Relaxed structures: K0.5Ag0.5NbO3/KNb0.25Sb0.75O3 on SrTiO3(001)

Each layer is strained to the substrate's lattice, and an alloy is one ordered cell. In a superlattice, the layers' middles were held while the interfaces relaxed.

Bulk K0.5Ag0.5NbO3, strained in its (001) plane, started from a⁻a⁻c⁻ tilts (K0.5Ag0.5NbO3), relaxed in r2SCAN:
{"group": "P2/c", "cell": {"a": 5.524, "b": 5.524, "c": 8.025, "beta": 90.01}, "sites": [["Ag", "2f", 0.5, 0.0001, 0.75], ["K", "2e", 0, 0.5, 0.25], ["Nb", "2a", 0, 0, 0], ["Nb", "2b", 0.5, 0.5, 0], ["O", "2e", 0, 0.0005, 0.75], ["O", "2f", 0.5, 0.4992, 0.75], ["O", "4g", 0.2225, 0.2775, 0.4997], ["O", "4g", 0.2781, 0.2219, 0.0004]]}

A superlattice of the two layers (6 Ag, 18 K, 14 Nb, 72 O and 10 Sb atoms), relaxed in r2SCAN:
120
Lattice="5.524 0 0 0 5.524 0 0 -0.0004 47.9513" pbc="T T T"
Nb 0.007 0.006 0.005
O 4.142 1.38 0.01
Sb 2.761 2.758 0.004
O 1.38 4.137 0.002
O 4.147 4.132 0.066
K 2.766 0.001 1.976
O 0.053 0.068 2.005
O 2.665 2.706 1.994
Ag 0.033 2.77 2.004
O 4.34 3.94 3.846
Nb 5.503 0.077 4.004
O 3.98 1.187 4
Nb 2.777 2.845 3.993
O 1.544 4.269 4.009
O 1.253 1.497 4.151
K 2.727 0.043 6.006
Ag 0.005 2.8 6.002
O 2.922 2.85 5.994
O 5.432 5.358 6.003
O 1.241 1.521 7.79
Nb 0 0 7.999
O 4.002 1.24 7.999
Nb 2.762 2.762 7.999
O 1.522 4.284 7.999
O 4.283 4.003 8.207
O 0.103 0.171 9.998
Ag 0.02 2.742 9.998
O 2.591 2.659 9.998
K 2.79 5.496 9.998
O 4.283 4.003 11.789
Nb 0 0 11.998
O 4.002 1.24 11.998
Nb 2.762 2.762 11.998
O 1.522 4.284 11.998
O 1.241 1.521 12.207
K 2.734 0.028 13.998
Ag 5.504 2.782 13.998
O 2.933 2.865 13.998
O 5.421 5.353 13.998
O 1.271 1.507 15.809
O 4.029 1.242 15.991
Nb 2.681 2.77 15.988
O 1.562 4.301 15.992
Nb 5.449 5.505 16.007
O 4.326 3.97 16.199
O 0.088 0.151 17.995
O 2.624 2.683 18.003
Ag 5.494 2.701 18.004
K 2.782 5.489 17.994
O 4.271 4.029 19.858
O 3.984 1.257 19.988
Nb 2.743 2.681 19.999
O 1.544 4.335 19.999
Nb 0.017 5.444 19.997
O 1.187 1.583 20.135
O 2.853 2.813 22.002
Ag 5.49 2.751 21.991
K 2.759 5.522 22.02
O 5.476 5.463 21.992
O 1.38 1.389 23.935
O 4.147 1.388 23.994
Sb 2.764 2.765 23.991
O 1.381 4.142 23.985
O 4.135 4.154 24.042
Nb 5.519 5.519 23.992
O 0.02 0.015 26
K 2.762 0.001 26
O 2.742 2.746 25.991
K 0 2.762 25.993
Sb 0.002 0.001 27.986
O 1.382 1.384 28.001
O 4.141 1.382 27.984
Sb 2.761 2.761 27.987
O 1.384 4.143 27.988
O 4.143 4.141 27.971
K 2.763 0 29.975
K 0 2.762 29.975
O 2.767 2.766 29.978
O 5.52 5.521 29.976
Nb 0 0 31.979
O 1.384 1.383 31.979
O 4.141 1.383 31.979
Sb 2.762 2.762 31.979
O 1.383 4.14 31.979
O 4.14 4.141 31.979
O 0 0 33.981
K 2.762 0 33.983
K 0 2.762 33.983
O 2.762 2.762 33.98
Sb 0 0 35.972
O 1.378 1.385 35.972
O 4.139 1.378 35.972
Sb 2.762 2.762 35.972
O 1.385 4.145 35.972
O 4.146 4.138 35.972
O 0 0 37.963
K 2.762 0 37.961
K 0 2.762 37.961
O 2.762 2.761 37.964
Nb 0.001 0 39.966
O 1.383 1.382 39.962
O 4.141 1.383 39.966
Sb 2.762 2.761 39.966
O 1.383 4.14 39.965
O 4.141 4.141 39.969
O 0.006 0.004 41.969
K 2.762 -0.001 41.97
K 0 2.761 41.97
O 2.755 2.756 41.966
O 4.143 4.139 43.942
O 1.381 1.383 43.978
O 4.14 1.38 43.958
Sb 2.763 2.762 43.959
O 1.384 4.142 43.962
Sb 5.523 5.522 43.96
K 2.764 5.522 45.946
O 5.503 5.507 45.946
K 0.001 2.762 45.953
O 2.784 2.78 45.955
O 1.389 1.371 47.901
